Relaxed surfaces of MnCo4Ge6 (I-42m)

Miller indices refer to the conventional cell with roughly a = 6.1 Å, c = 8.7 Å. A slab's termination, or an adsorbate's site, needn't be the most stable one. Unless it was free, the lattice is the bulk crystal's, which may come from another functional.

A (110) slab (12 Co, 18 Ge and 3 Mn atoms, net moment 16.8 μB), relaxed in r2SCAN with the first 11 atoms held:
33
Lattice="6.0735 0 0 -0.0076 6.0734 0 0 0 25.7726" pbc="T T F"
Ge 4.803 4.809 11.437
Co 0.47 0.47 11.61
Ge 4.553 1.518 12.187
Ge 1.513 4.555 12.187
Co 3.503 3.507 12.763
Ge 1.77 1.772 12.936
Mn 0 0 14.335
Co 3.675 1.456 14.335
Ge 5.286 3.312 14.335
Co 1.451 3.677 14.335
Ge 3.306 5.29 14.335
Ge 1.8 1.803 7.352
Co 3.35 3.354 7.426
Ge 4.679 1.654 7.906
Ge 1.648 4.681 7.906
Co 0.466 0.466 8.441
Ge 4.83 4.837 8.441
Co 4.518 0.614 10.031
Mn 3.024 3.028 10.025
Co 0.609 4.519 10.031
Ge 2.268 0.263 10.06
Ge 0.26 2.268 10.06
Ge 1.754 1.757 15.749
Co 3.479 3.483 15.858
Ge 4.604 1.469 16.459
Ge 1.463 4.606 16.459
Co 0.529 0.53 17.218
Ge 4.637 4.642 17.496
Mn 2.551 2.554 18.206
Co 4.441 0.631 18.536
Co 0.625 4.442 18.536
Ge 5.967 2.332 18.835
Ge 2.324 5.97 18.835

A (112) slab (16 Co, 24 Ge and 4 Mn atoms, net moment 19 μB), relaxed in r2SCAN with the first 20 atoms held:
44
Lattice="6.0735 0 0 0 8.5946 0 0 0 25.6435" pbc="T T F"
Ge 0.788 0 10.452
Co 2.571 1.572 10.647
Co 2.571 7.023 10.647
Co 4.622 0 10.817
Co 5.439 4.297 11.632
Ge 4.561 2.149 11.695
Ge 4.561 6.446 11.695
Ge 1.271 2.898 11.949
Ge 1.271 5.697 11.949
Ge 2.768 0 12.43
Mn 0.008 0 13.213
Ge 3.828 4.297 13.489
Co 5.611 2.725 13.684
Co 5.611 5.869 13.684
Co 1.589 4.297 13.854
Co 2.406 0 14.669
Ge 1.528 2.149 14.732
Ge 1.528 6.446 14.732
Ge 4.311 1.399 14.986
Ge 4.311 7.195 14.986
Ge 3.754 4.297 7.309
Co 5.605 2.981 7.738
Co 5.605 5.613 7.738
Mn 0.042 0 7.788
Co 1.594 4.297 7.961
Ge 1.623 2.072 8.221
Ge 1.623 6.523 8.221
Co 2.42 0 8.752
Ge 4.23 1.518 8.812
Ge 4.23 7.077 8.812
Ge 5.937 4.297 9.526
Mn 3.046 4.297 10.1
Ge 5.803 4.297 15.441
Mn 3.175 4.297 16.264
Co 2.551 1.471 16.72
Co 2.551 7.124 16.72
Ge 0.744 0 16.778
Co 4.593 0 16.92
Ge 1.296 3.028 17.705
Co 5.47 4.297 17.656
Ge 1.296 5.566 17.705
Ge 4.534 2.219 17.754
Ge 4.534 6.375 17.754
Ge 2.908 0 18.728

A (100) slab (32 Co, 48 Ge and 8 Mn atoms, net moment 42.5 μB), relaxed in r2SCAN:
88
Lattice="8.5838 0 0 0 12.1545 0 0 0 26.4345" pbc="T T F"
Ge 4.573 0.144 7.054
Ge 8.524 12.113 7.607
Mn 4.685 2.844 7.717
Ge 6.9 4.199 8.131
Ge 6.793 9.843 8.115
Ge 1.755 2.171 8.236
Ge 1.838 8.105 8.234
Co 7.946 1.985 8.294
Co 0.594 10.112 8.288
Co 0.609 4.194 8.375
Co 8.041 7.843 8.379
Ge 2.626 5.093 8.73
Ge 2.62 11.046 8.801
Ge 5.973 7.016 8.944
Co 5.013 11.013 8.977
Co 3.582 1.06 9.138
Co 4.958 4.938 9.114
Ge 6.086 0.983 9.151
Co 3.574 7.077 9.261
Mn 0.148 6.032 10.102
Ge 4.3 9.089 10.064
Ge 8.536 3.089 10.227
Ge 0.034 9.059 10.223
Ge 4.254 3.082 10.325
Mn 0.091 12.081 10.325
Ge 6.109 5.15 11.147
Co 3.625 11.116 11.134
Ge 6.091 11.18 11.077
Ge 2.468 1.041 11.174
Ge 2.487 7.115 11.244
Co 4.934 1.132 11.298
Co 3.589 5.058 11.288
Co 4.973 7.201 11.327
Co 0.649 1.975 12.142
Ge 1.813 10.179 12.139
Co 7.909 10.235 12.124
Ge 6.739 2.083 12.216
Ge 1.765 4.091 12.174
Co 7.878 4.145 12.181
Co 0.681 8.081 12.184
Ge 6.786 8.149 12.208
Mn 4.318 9.18 13.12
Ge 8.579 0.026 13.243
Ge 4.296 6.05 13.249
Ge 0.005 6.103 13.191
Ge 4.287 12.127 13.186
Mn 4.266 3.103 13.315
Ge 1.798 2.071 14.227
Ge 1.845 8.16 14.219
Co 7.903 2.004 14.251
Ge 6.771 4.102 14.295
Co 0.675 4.158 14.31
Co 7.934 8.052 14.292
Co 0.706 10.222 14.254
Ge 6.819 10.169 14.26
Co 3.611 1.124 15.108
Co 3.649 7.209 15.137
Co 4.995 11.136 15.146
Ge 6.097 1.038 15.19
Co 4.959 5.039 15.301
Ge 6.116 7.118 15.26
Ge 2.475 11.227 15.287
Ge 2.493 5.103 15.358
Mn 8.493 6.004 16.109
Ge 4.33 9.159 16.11
Ge 8.55 2.982 16.212
Ge 0.048 9.166 16.208
Mn 8.436 12.11 16.332
Ge 4.284 3.012 16.37
Co 5.01 1 17.174
Ge 2.498 7.061 17.284
Co 5.002 7.138 17.296
Co 3.626 11.015 17.321
Ge 2.611 0.938 17.491
Co 3.571 4.936 17.458
Ge 5.964 4.968 17.634
Ge 5.957 11.17 17.704
Co 0.543 1.765 18.055
Co 7.99 4.035 18.146
Co 0.637 8.063 18.141
Co 7.975 10.271 18.06
Ge 6.746 2.027 18.201
Ge 6.829 8.248 18.199
Ge 1.791 3.766 18.32
Ge 1.684 10.276 18.304
Mn 3.899 8.921 18.718
Ge 0.06 6.036 18.827
Ge 4.011 6.221 19.381

A (310) slab (24 Co, 36 Ge and 6 Mn atoms, net moment 32 μB), relaxed in r2SCAN with the first 27 atoms held:
66
Lattice="8.5838 0 0 -4.2919 9.609 0 0 0 26.4811" pbc="T T F"
Mn 4.292 1.922 10.984
Co 0.665 6.984 11.5
Ge 1.787 0.67 11.609
Co 7.919 0.516 11.687
Ge -1.787 7.061 11.654
Ge 0 4.805 11.945
Ge 4.292 4.805 11.945
Ge 6.797 2.548 12.235
Co -0.665 9.093 12.202
Ge 1.787 8.939 12.28
Co 0.665 2.625 12.389
Mn 4.292 7.687 12.905
Co 4.956 3.141 13.421
Ge 1.787 6.436 13.531
Ge 2.505 3.218 13.576
Co -0.665 6.281 13.608
Ge 0 0.961 13.866
Ge 4.292 0.961 13.866
Co 3.627 5.249 14.124
Ge 6.079 5.095 14.201
Ge -1.787 8.313 14.157
Co 0.665 8.39 14.311
Mn 0 3.844 14.827
Co -3.627 8.906 15.343
Co 3.627 2.438 15.53
Ge 6.079 2.592 15.453
Ge 2.505 8.983 15.497
Ge 1.591 7.997 7.725
Mn 3.716 9.533 7.738
Ge -0.133 2.79 7.965
Co -0.692 8.074 7.993
Ge -2.694 7.093 8.172
Ge 2.464 0.4 8.402
Ge 4.229 2.684 8.356
Co 3.607 7.182 8.45
Co 4.945 0.577 8.496
Mn -0.367 5.939 9.293
Co 0.662 1.174 9.596
Ge 6.783 1.319 9.633
Ge 6.015 4.467 9.715
Co 3.674 4.325 9.773
Ge 0.032 8.66 10.048
Ge 1.716 3.239 10.151
Co -0.683 3.337 10.246
Ge 2.394 6.261 10.154
Ge 4.288 8.553 10.153
Co 4.998 6.408 10.462
Ge 0 6.706 15.772
Ge 4.219 6.726 15.858
Ge 1.725 1.366 15.995
Co 7.924 1.379 16.06
Co 4.992 4.502 16.211
Ge 2.582 4.474 16.292
Mn -0.596 9.302 16.343
Co 0.605 5.116 17.253
Ge -1.787 5.265 17.434
Co 3.438 8.397 17.461
Ge 4.578 1.948 17.589
Ge 0.247 2.933 17.67
Ge -2.888 7.949 17.724
Co -0.702 7.324 17.921
Co 0.944 0.624 18.002
Ge 1.719 7.005 18.017
Co 0.971 9.367 18.309
Ge 7.269 0.886 18.412
Ge -1.273 9.533 18.982

A (001) slab (24 Co, 36 Ge and 6 Mn atoms, net moment 30.9 μB), relaxed in r2SCAN with the first 26 atoms held:
66
Lattice="6.0773 0 0 0 12.1545 0 0 0 27.1556" pbc="T T F"
Ge 4.028 2.049 11.432
Ge 2.049 4.028 11.432
Ge 4.028 8.126 11.432
Ge 2.049 10.105 11.432
Ge 0.989 0.989 12.149
Ge 5.088 5.088 12.149
Ge 0.989 7.067 12.149
Ge 5.088 11.165 12.149
Co 4.966 1.111 13.272
Co 1.111 4.966 13.272
Co 4.966 7.189 13.272
Co 1.111 11.043 13.272
Ge 3.039 0 13.937
Ge 0 3.039 13.937
Mn 3.039 3.039 13.937
Ge 3.039 6.077 13.937
Ge 0 9.116 13.937
Mn 3.039 9.116 13.937
Co 1.111 1.111 14.601
Co 4.966 4.966 14.601
Co 1.111 7.189 14.601
Co 4.966 11.043 14.601
Ge 5.088 0.989 15.724
Ge 0.989 5.088 15.724
Ge 5.088 7.067 15.724
Ge 0.989 11.165 15.724
Ge 5.342 0.673 7.695
Ge 1.846 2.067 7.737
Ge 4.017 4.232 7.739
Ge 5.398 6.786 7.747
Ge 1.831 8.15 7.742
Ge 3.988 10.317 7.735
Co 3.977 2.099 8.87
Co 3.96 8.195 8.858
Co 2.075 4.008 9.1
Co 2.058 10.09 9.106
Ge 3.05 0.007 9.495
Ge 6.073 3.014 9.49
Ge 3.062 6.088 9.49
Ge 6.063 9.101 9.494
Mn 0.343 5.73 9.795
Mn 0.318 11.839 9.767
Co 1.913 1.86 10.314
Co 4.222 4.165 10.312
Co 1.911 7.935 10.315
Co 4.217 10.245 10.312
Ge 2.346 8.292 16.167
Ge 1.994 2.1 16.448
Ge 3.899 3.91 16.409
Ge 4.075 10.179 16.473
Co 4.142 1.797 17.554
Co 1.905 10.169 17.571
Co 1.674 4.292 17.689
Co 1.067 7.268 17.714
Co 4.216 7.914 17.668
Mn 5.448 5.49 17.968
Mn 6.034 0.152 18.483
Ge 6.067 9.298 18.469
Ge 2.811 12.136 18.472
Ge 5.951 2.973 18.613
Ge 2.983 6.031 18.558
Co 1.971 2.091 18.753
Co 3.754 3.84 18.836
Co 4.075 10.225 18.812
Ge 2.484 8.532 19.396
Ge 3.982 1.75 20.062

A (111) slab (24 Co, 36 Ge and 6 Mn atoms, net moment 30.8 μB), relaxed in r2SCAN with the first 25 atoms held:
66
Lattice="8.5946 0 0 4.2973 9.5993 0 0 0 25.8212" pbc="T T F"
Co 4.297 0.616 10.983
Ge 7.195 4.154 10.996
Ge 9.994 4.154 10.996
Ge 8.595 7.976 11.345
Ge 2.149 0.952 11.796
Ge 6.446 0.952 11.796
Mn 4.297 5.752 11.796
Ge 4.297 2.886 11.926
Co 8.595 0.1 12.014
Co 7.023 6.346 12.093
Co 10.166 6.346 12.093
Co 8.595 4.454 12.904
Ge 5.697 7.992 12.917
Ge 11.493 7.992 12.917
Ge 8.595 2.215 13.266
Ge 2.149 4.79 13.717
Ge 6.446 4.79 13.717
Mn 8.595 9.59 13.717
Ge 8.595 6.724 13.847
Co 4.297 3.938 13.936
Co 1.572 0.585 14.015
Co 7.023 0.585 14.015
Ge 2.898 2.23 14.839
Ge 5.697 2.23 14.839
Co 4.297 8.292 14.825
Ge 8.595 0.357 7.36
Co 8.595 2.686 7.353
Ge 2.215 2.616 7.726
Ge 6.379 2.616 7.726
Ge 8.595 4.638 8.297
Co 4.297 2.055 8.429
Co 5.614 8.314 8.371
Co 11.575 8.314 8.371
Mn 8.595 7.83 8.492
Ge 2.787 0.326 8.991
Ge 5.808 0.326 8.991
Co 4.297 6.404 9.234
Ge 4.297 4.151 9.42
Ge 6.448 6.609 9.725
Ge 10.741 6.609 9.725
Mn 8.595 1.931 9.816
Co 8.595 5.876 10.122
Ge 4.297 8.636 10.137
Co 2.667 2.484 10.194
Co 5.927 2.484 10.194
Ge 4.297 6.032 15.211
Ge 6.502 8.657 15.599
Ge 10.687 8.657 15.599
Mn 8.595 4.002 15.73
Ge 8.595 0.945 15.763
Co 2.681 4.41 15.921
Co 5.913 4.41 15.921
Co 8.595 7.737 15.879
Co 4.297 2.607 16.771
Ge 7.056 6.143 16.85
Ge 10.133 6.143 16.85
Mn 4.297 7.572 17.445
Ge 4.297 0.406 17.481
Ge 2.036 2.83 17.503
Ge 6.558 2.83 17.503
Co 7.041 8.276 17.748
Co 10.148 8.276 17.748
Co 8.595 1.842 17.794
Ge 4.297 4.828 17.777
Ge 1.343 0.158 18.557
Ge 7.251 0.158 18.557

A (114) slab (24 Co, 36 Ge and 6 Mn atoms, net moment 32 μB), relaxed in r2SCAN with the first 27 atoms held:
66
Lattice="8.5946 0 0 4.2973 9.6066 0 0 0 26.1034" pbc="T T F"
Mn 4.297 1.917 10.98
Co 8.595 0.214 11.087
Ge 4.297 5.309 11.284
Ge 7.195 6.881 11.301
Ge 9.994 6.881 11.301
Co 1.572 2.214 11.574
Co 7.023 2.214 11.574
Co 8.595 8.789 11.603
Ge 6.446 9.602 11.94
Ge 10.743 9.602 11.94
Ge 8.595 3.968 11.953
Mn 4.297 7.679 12.9
Co 8.595 5.976 13.007
Ge 8.595 1.464 13.204
Ge 2.898 3.036 13.221
Ge 5.697 3.036 13.221
Co 4.297 4.944 13.523
Co 7.023 7.976 13.494
Co 10.166 7.976 13.494
Ge 4.297 0.123 13.873
Ge 6.446 5.757 13.86
Ge 10.743 5.757 13.86
Mn 8.595 3.835 14.819
Co 4.297 2.132 14.927
Ge 8.595 7.226 15.124
Ge 5.697 8.798 15.14
Ge 11.493 8.798 15.14
Ge 2.69 4.931 7.345
Ge 5.904 4.931 7.345
Ge 6.316 7.635 7.624
Co 8.595 7.639 7.566
Ge 10.874 7.635 7.624
Mn 4.297 9.248 7.731
Co 2.982 0.168 7.856
Co 5.613 0.168 7.856
Ge 4.297 2.118 7.99
Co 4.297 6.627 7.968
Mn 8.595 5.298 8.915
Co 4.297 4.163 9.094
Ge 1.495 1.18 9.247
Ge 7.1 1.18 9.247
Ge 8.595 9.019 9.482
Co 5.987 6.032 9.634
Co 11.202 6.032 9.634
Co 8.595 2.865 9.833
Ge 2.132 3.794 9.882
Ge 6.463 3.794 9.882
Ge 4.297 7.736 10.07
Co 8.595 1.129 15.4
Co 2.83 4.161 15.45
Co 5.765 4.161 15.45
Ge 2.168 1.961 15.87
Ge 6.426 1.961 15.87
Ge 4.297 5.886 16.023
Mn 4.297 0.167 16.894
Ge 7.27 5.04 16.893
Ge 9.919 5.04 16.893
Co 4.297 7.943 16.891
Ge 4.297 3.168 17.24
Co 1.415 0.338 17.257
Co 7.18 0.338 17.257
Co 8.595 6.872 17.332
Ge 8.595 2.227 17.718
Ge 6.564 7.873 17.703
Ge 10.625 7.873 17.703
Ge 4.297 9.278 19.06

A (213) slab (24 Co, 36 Ge and 6 Mn atoms, net moment 29.4 μB), relaxed in r2SCAN with the first 27 atoms held:
66
Lattice="6.0735 0 0 -3.0329 13.2447 0 0 0 26.2288" pbc="T T F"
Ge 4.568 0.345 10.984
Co -0.454 8.606 11.081
Ge 2.775 2.605 11.207
Ge 3.836 7.031 11.252
Co 2.413 11.484 11.416
Ge -1.755 12.919 11.403
Co 1.597 7.115 11.607
Co -0.454 5.546 11.802
Mn 0.015 2.785 11.969
Ge 1.536 9.407 11.969
Ge -1.755 10.195 12.044
Ge 1.536 5.225 12.954
Co 5.619 0.24 13.052
Ge -0.258 7.484 13.177
Ge 0.803 11.91 13.223
Co 2.413 3.119 13.386
Ge 4.319 4.553 13.373
Co -1.436 11.994 13.578
Co 2.586 10.425 13.772
Ge 1.536 1.042 13.94
Mn 3.056 7.664 13.94
Ge 4.319 1.829 14.015
Ge -1.497 10.104 14.925
Co 2.586 5.119 15.022
Ge 2.783 12.364 15.148
Ge 0.803 3.544 15.193
Ge 1.286 9.432 15.344
Ge 0.769 10.379 7.274
Co 2.674 11.715 7.302
Ge 4.132 3.511 7.373
Co 2.681 1.705 7.712
Ge -1.334 12.822 7.746
Co 2.639 9.211 7.906
Co -1.361 10.568 7.919
Ge 4.558 0.363 7.981
Mn 3.367 6.082 8.342
Ge -1.376 8.421 8.577
Ge 0.76 2.223 9.05
Co 2.597 3.663 9.192
Ge 1.313 7.962 9.258
Ge 2.947 10.858 9.406
Co 4.632 2.162 9.531
Co -0.577 6.607 9.635
Co 2.594 0.671 9.834
Ge 4.695 4.422 9.977
Ge 1.293 5.293 9.983
Mn 0.055 11.183 9.955
Co -0.648 8.037 15.275
Co 2.613 2.077 15.703
Co 4.633 3.651 15.683
Mn 0.161 12.549 15.914
Ge 4.455 6.022 15.98
Ge 1.371 6.825 16.011
Ge 4.575 1.663 16.939
Ge 1.339 0.858 17.045
Co -0.458 9.91 17.012
Ge 2.725 3.988 17.233
Co 2.48 12.886 17.311
Co -0.411 7.219 17.526
Ge 3.797 8.507 17.532
Mn 0.158 4.766 17.566
Co 1.603 8.641 17.589
Ge -1.722 11.629 17.619
Ge 1.502 10.922 17.852
Ge 1.364 6.732 18.968
Ge -0.179 8.894 19.321
